Relaxed structures: Fm-3m Li2S(111) on P63mc CdS(10-10)

2 cells of Li2S(111) on 1 of CdS(10-10), with [10-1] along [1-210]; the film is strained by +3.7% and −2.5% in the plane and −0.1% along its normal. The learned potential PET-MAD placed the film on the substrate, for up to three pairs of terminations. DFT then relaxed up to 6 Å on each side of the interface, with the rest of the substrate held and the rest of the film rigid, and the same atoms of each slab alone.

The interface (12 Cd, 24 Li and 24 S atoms), relaxed in r2SCAN+rVV10:
60
Lattice="4.1492 0 0 0 6.7608 0 0 0 53.76" pbc="T T F"
S 2.075 4.019 7.374
Cd 2.078 6.305 8.126
Cd 0 3.365 8.614
S 0.002 0.775 8.763
S 0 4.176 11.079
Cd 0 6.713 11.182
S 2.075 0.842 12.306
Cd 2.075 3.383 12.306
Cd 2.075 0.003 14.702
S 2.075 4.223 14.702
S 0 0.842 15.899
Cd 0 3.383 15.899
Cd 0 0.003 18.295
S 0 4.223 18.295
S 2.075 0.842 19.493
Cd 2.075 3.383 19.493
Cd 2.075 0.003 21.888
S 2.075 4.223 21.888
S 0 0.88 22.977
Cd 0 3.413 23.116
Cd 0.008 6.758 25.332
S 0.008 4.19 25.57
S 2.082 0.668 26.474
Cd 2.083 3.148 26.589
Li 0.011 4.813 28.443
Li 2.085 1.035 28.766
S 2.086 3.515 29.218
S 0.011 0.082 29.604
Li 0.012 2.39 30.162
Li 2.086 5.736 30.32
Li 0.012 0.084 31.945
Li 2.086 3.458 31.894
S 0.012 2.38 32.674
S 2.087 5.712 32.747
Li 2.086 1.245 33.539
Li 0.012 4.625 33.539
Li 0.014 2.341 35.169
Li 2.089 5.721 35.169
S 2.088 1.229 35.988
S 0.013 4.61 35.988
Li 0.012 0.118 36.805
Li 2.086 3.498 36.805
Li 2.089 1.214 38.435
Li 0.014 4.594 38.435
S 0.013 0.102 39.254
S 2.088 3.483 39.254
Li 0.012 2.372 40.071
Li 2.086 5.752 40.071
Li 0.014 0.087 41.702
Li 2.089 3.467 41.702
S 0.014 2.362 42.502
S 2.088 5.742 42.502
Li 2.086 1.253 43.33
Li 0.011 4.633 43.33
Li 0.016 2.35 44.937
Li 2.09 5.73 44.937
S 2.087 1.224 45.785
S 0.012 4.604 45.785
Li 0.01 0.112 46.436
Li 2.085 3.492 46.436

The strained slab of Fm-3m Li2S(111) alone (24 Li and 12 S atoms), relaxed in r2SCAN+rVV10:
36
Lattice="4.1492 0 0 0 6.7608 0 0 0 30.72" pbc="T T F"
Li 2.088 1.216 6.545
Li 0.011 4.595 6.542
S 0.013 0.103 7.196
S 2.087 3.484 7.196
Li 0.017 2.362 8.045
Li 2.089 5.737 8.043
Li 0.012 0.075 9.653
Li 2.09 3.454 9.655
S 0.013 2.348 10.48
S 2.089 5.729 10.48
Li 2.088 1.242 11.28
Li 0.013 4.622 11.28
Li 0.016 2.337 12.911
Li 2.091 5.718 12.911
S 2.09 1.226 13.73
S 0.015 4.606 13.73
Li 0.013 0.115 14.546
Li 2.088 3.495 14.546
Li 2.091 1.211 16.177
Li 0.016 4.591 16.177
S 0.015 0.099 16.996
S 2.09 3.48 16.996
Li 0.013 2.368 17.812
Li 2.088 5.749 17.812
Li 0.016 0.084 19.443
Li 2.091 3.464 19.443
S 0.015 2.358 20.244
S 2.09 5.739 20.244
Li 2.087 1.25 21.072
Li 0.013 4.63 21.072
Li 0.017 2.347 22.679
Li 2.092 5.727 22.679
S 2.088 1.221 23.526
S 0.014 4.601 23.526
Li 0.012 0.108 24.178
Li 2.087 3.489 24.178
